Relaxed structures: P63/mmc Sr(0001) on Cmc21 Zn2PN3(100)

7 cells of Sr(0001) on 4 of Zn2PN3(100), with [1-540] along [010]; the film is strained by +0.4% and −3.9% in the plane and +0.3% along its normal. The learned potential PET-MAD placed the film on the substrate, for up to three pairs of terminations. DFT then relaxed up to 6 Å on each side of the interface, with the rest of the substrate held and the rest of the film rigid, and the same atoms of each slab alone.

The interface (N96P32Sr28Zn64), relaxed in r2SCAN+rVV10:
220
Lattice="0 10.8756 0 -9.8398 -5.4378 0 0 0 43.2" pbc="T T F"
N -7.852 -3.794 6.778
N -5.393 -1.643 6.779
N -7.852 1.644 6.778
N -2.932 1.644 6.778
N -5.393 3.795 6.779
N -0.473 3.795 6.779
N -2.932 7.082 6.778
N -0.473 9.233 6.779
Zn -9.748 -3.486 6.864
Zn -7.286 -1.951 6.867
Zn -9.748 1.952 6.864
Zn -4.828 1.952 6.864
Zn -7.286 3.486 6.867
Zn -2.366 3.486 6.867
Zn -4.828 7.389 6.864
Zn -2.366 8.924 6.867
P -4.986 -0.88 8.129
N -8.19 -0.649 8.149
N -3.27 -0.649 8.149
N -5.73 0.652 8.147
N -0.81 0.652 8.147
P -7.446 0.882 8.129
P -2.526 0.882 8.129
P -4.986 4.558 8.129
P -0.066 4.558 8.129
N -8.19 4.788 8.149
N -3.27 4.788 8.149
N -5.73 6.09 8.147
N -0.81 6.09 8.147
P -7.446 6.32 8.129
P -2.526 6.32 8.129
P -0.066 9.996 8.129
N -7.843 -3.79 9.507
N -5.383 -1.648 9.506
N -7.843 1.648 9.507
N -2.923 1.648 9.507
N -5.383 3.79 9.506
N -0.463 3.79 9.506
N -2.923 7.086 9.507
N -0.463 9.228 9.506
Zn -9.835 -3.583 9.73
Zn -7.375 -1.854 9.729
Zn -9.835 1.855 9.73
Zn -4.915 1.855 9.73
Zn -7.375 3.583 9.729
Zn -2.455 3.583 9.729
Zn -4.915 7.293 9.73
Zn -2.455 9.021 9.729
Zn -4.925 -0.867 11.279
Zn -7.383 0.866 11.279
Zn -2.463 0.866 11.279
Zn -4.925 4.571 11.279
Zn -0.005 4.571 11.279
Zn -7.383 6.304 11.279
Zn -2.463 6.304 11.279
Zn -0.005 10.009 11.279
N -7.85 -1.066 11.483
N -2.93 -1.066 11.483
N -5.39 1.066 11.483
N -0.47 1.066 11.483
N -7.85 4.371 11.483
N -2.93 4.371 11.483
N -5.39 6.504 11.483
N -0.47 6.504 11.483
N -8.201 -3.363 12.827
N -5.741 -2.075 12.827
P -7.442 -1.851 12.827
P -4.982 1.851 12.827
P -0.062 1.851 12.827
N -8.201 2.075 12.827
N -3.281 2.075 12.827
N -5.741 3.363 12.827
N -0.821 3.363 12.827
P -7.442 3.587 12.827
P -2.522 3.587 12.827
P -4.982 7.289 12.827
P -0.062 7.289 12.827
N -3.281 7.513 12.827
N -0.821 8.8 12.827
P -2.522 9.025 12.827
N -7.85 -1.066 14.171
N -2.93 -1.066 14.171
N -5.39 1.066 14.171
N -0.47 1.066 14.171
N -7.85 4.371 14.171
N -2.93 4.371 14.171
N -5.39 6.504 14.171
N -0.47 6.504 14.171
Zn -4.92 -0.866 14.361
Zn -7.38 0.866 14.361
Zn -2.46 0.865 14.361
Zn -4.92 4.572 14.361
Zn -0.001 4.572 14.361
Zn -7.38 6.303 14.361
Zn -2.46 6.303 14.361
Zn -0.001 10.01 14.361
Zn -7.38 -1.853 15.948
Zn -4.92 1.853 15.948
Zn -0.001 1.853 15.948
Zn -7.38 3.584 15.948
Zn -2.46 3.584 15.948
Zn -4.92 7.291 15.948
Zn -0.001 7.291 15.948
Zn -2.46 9.022 15.948
N -7.85 -3.785 16.138
N -5.39 -1.653 16.138
N -7.85 1.652 16.138
N -2.93 1.653 16.138
N -5.39 3.785 16.138
N -0.47 3.785 16.138
N -2.93 7.09 16.138
N -0.47 9.223 16.138
P -4.982 -0.868 17.482
N -8.201 -0.644 17.482
N -3.281 -0.644 17.482
N -5.741 0.644 17.482
N -0.821 0.644 17.482
P -7.442 0.868 17.482
P -2.522 0.868 17.482
P -4.982 4.57 17.482
P -0.062 4.57 17.482
N -8.201 4.794 17.482
N -3.281 4.794 17.482
N -5.741 6.082 17.482
N -0.821 6.082 17.482
P -7.442 6.306 17.482
P -2.522 6.306 17.482
P -0.062 10.008 17.482
N -7.857 -3.78 18.825
N -5.384 -1.656 18.831
N -7.853 1.651 18.83
N -2.939 1.663 18.818
N -5.389 3.789 18.833
N -0.479 3.777 18.823
N -2.932 7.094 18.826
N -0.475 9.226 18.83
Zn -7.367 -1.853 19.005
Zn -0.004 1.849 19.024
Zn -4.936 1.855 19.024
Zn -7.376 3.579 19.022
Zn -2.475 3.594 19.01
Zn -4.92 7.286 19.037
Zn 0.001 7.299 19.012
Zn -2.467 9.022 19.015
Zn -2.467 0.854 20.544
Zn -9.825 -0.852 20.556
Zn -4.936 -0.871 20.632
Zn -7.393 0.869 20.622
Zn -9.839 4.566 20.61
Zn -4.945 4.558 20.646
Zn -7.379 6.291 20.568
Zn -2.456 6.311 20.599
N -7.842 -1.083 20.778
N -2.942 -1.073 20.792
N -5.41 1.062 20.785
N -0.48 1.063 20.808
N -7.85 4.366 20.795
N -2.943 4.394 20.77
N -5.399 6.496 20.813
N -0.462 6.511 20.787
N -8.207 -3.377 22.148
P -7.415 -1.851 22.133
N -3.295 2.093 22.076
N -0.813 3.387 22.112
P -2.545 3.625 22.122
P -0.066 7.31 22.14
N -3.267 7.482 22.13
N -0.826 8.817 22.125
P -2.536 9.001 22.138
N -5.728 -2.087 22.151
P -5.018 1.831 22.153
P -0.085 1.852 22.164
N -8.204 2.073 22.156
N -5.756 3.359 22.168
P -7.454 3.586 22.161
P -4.969 7.266 22.174
Zn -2.499 0.736 23.294
Zn -9.733 -0.743 23.397
Zn -7.252 6.223 23.402
N -7.824 -1.072 23.481
N -2.944 -1.125 23.503
N -5.336 1.038 23.507
N -0.567 1.152 23.547
N -2.89 4.332 23.511
N -7.912 4.389 23.498
N -5.331 6.486 23.545
N -0.488 6.542 23.495
Zn -2.469 6.284 23.732
Zn -0.067 10.048 23.749
Zn -4.985 -0.991 23.938
Zn -7.383 0.941 23.86
Zn -4.881 4.306 24.025
Sr -1.669 2.959 25.293
Sr -7.52 -1.756 25.79
Sr -2.536 -1.24 25.882
Sr -5.257 1.569 25.876
Sr -7.712 4.339 25.923
Sr -4.694 6.654 25.918
Sr -0.136 6.788 25.894
Sr -0.859 0.25 29.262
Sr -3.748 3.382 29.271
Sr -5.1 -0.624 29.356
Sr -9.405 -1.322 29.45
Sr -2.306 7.235 29.528
Sr -7.925 2.476 29.57
Sr -6.599 6.451 29.563
Sr -7.092 -1.984 32.984
Sr -2.875 -1.208 32.984
Sr -5.687 1.9 32.984
Sr -1.47 2.677 32.984
Sr -8.498 5.007 32.984
Sr -4.281 5.784 32.984
Sr -0.064 6.561 32.984
Sr -9.383 -1.301 36.428
Sr -5.167 -0.524 36.428
Sr -0.949 0.253 36.428
Sr -7.978 2.583 36.428
Sr -3.761 3.36 36.428
Sr -6.572 6.467 36.428
Sr -2.355 7.244 36.428

The strained slab of P63/mmc Sr(0001) alone (Sr28), relaxed in r2SCAN+rVV10:
28
Lattice="0 10.8756 0 -9.8398 -5.4378 0 0 0 24" pbc="T T F"
Sr -7.079 -1.945 6.785
Sr -2.861 -1.165 6.789
Sr -5.673 1.936 6.783
Sr -1.454 2.717 6.786
Sr -8.481 5.047 6.789
Sr -4.268 5.82 6.784
Sr -0.053 6.605 6.799
Sr -9.377 -1.312 10.247
Sr -5.161 -0.536 10.242
Sr -0.944 0.239 10.24
Sr -7.964 2.572 10.244
Sr -3.755 3.35 10.239
Sr -6.567 6.459 10.241
Sr -2.352 7.233 10.244
Sr -7.147 -1.924 13.772
Sr -2.93 -1.147 13.772
Sr -5.742 1.96 13.772
Sr -1.524 2.737 13.772
Sr -8.553 5.068 13.772
Sr -4.336 5.844 13.772
Sr -0.119 6.621 13.772
Sr -9.438 -1.24 17.217
Sr -5.221 -0.464 17.217
Sr -1.004 0.313 17.217
Sr -8.033 2.644 17.217
Sr -3.816 3.421 17.217
Sr -6.627 6.528 17.217
Sr -2.41 7.305 17.217
